Relaxed surfaces of TmPdP (Pnma)

Miller indices refer to the conventional cell with roughly a = 6.8 Å, b = 3.9 Å, c = 7.7 Å. A slab's termination, or an adsorbate's site, needn't be the most stable one. Unless it was free, the lattice is the bulk crystal's, which may come from another functional.

A (210) slab (20 P, 20 Pd and 20 Tm atoms), relaxed in r2SCAN+rVV10:
60
Lattice="7.6471 0 0 0 10.4007 0 0 0 26.8462" pbc="T T F"
P 0.969 0.384 7.635
P 2.855 5.584 7.635
Tm 2.333 2.865 7.827
Tm 1.49 8.066 7.827
Pd 3.338 0.008 8.455
Pd 0.485 5.208 8.455
P 4.772 1.954 8.615
Pd 7.182 2.303 8.569
P 6.699 7.154 8.615
Pd 4.288 7.503 8.569
Tm 5.272 4.686 8.727
Tm 6.199 9.887 8.727
P 0.95 3.375 10.216
P 2.873 8.575 10.216
Tm 1.433 0.612 10.415
Tm 2.391 5.813 10.415
Pd 3.382 2.86 10.64
Pd 0.441 8.061 10.64
Pd 4.321 0.089 11.11
Pd 7.149 5.289 11.11
Tm 6.173 2.38 11.291
Tm 5.298 7.581 11.291
P 4.756 4.828 11.453
P 6.715 10.029 11.453
P 2.886 1.13 12.819
P 0.938 6.33 12.819
Tm 1.445 3.572 12.931
Tm 2.379 8.773 12.931
Pd 0.467 0.652 13.289
Pd 3.356 5.853 13.289
Pd 4.291 3.087 13.557
Pd 7.18 8.287 13.557
Tm 5.268 0.167 13.915
Tm 6.202 5.367 13.915
P 6.709 2.609 14.027
P 4.761 7.81 14.027
P 2.891 4.111 15.393
P 0.932 9.311 15.393
Tm 2.349 1.359 15.555
Tm 1.474 6.559 15.555
Pd 0.498 3.65 15.736
Pd 3.326 8.85 15.736
Pd 7.206 0.879 16.206
Pd 4.265 6.079 16.206
Tm 5.256 3.127 16.432
Tm 6.215 8.327 16.432
P 4.774 0.364 16.63
P 6.697 5.565 16.63
Tm 2.375 4.253 18.119
Tm 1.448 9.453 18.119
P 0.948 1.785 18.232
P 2.876 6.986 18.232
Pd 3.359 1.436 18.277
Pd 0.465 6.636 18.277
Pd 7.162 3.731 18.391
Pd 4.309 8.931 18.391
Tm 6.157 0.874 19.019
Tm 5.314 6.074 19.019
P 4.793 3.355 19.212
P 6.678 8.556 19.212
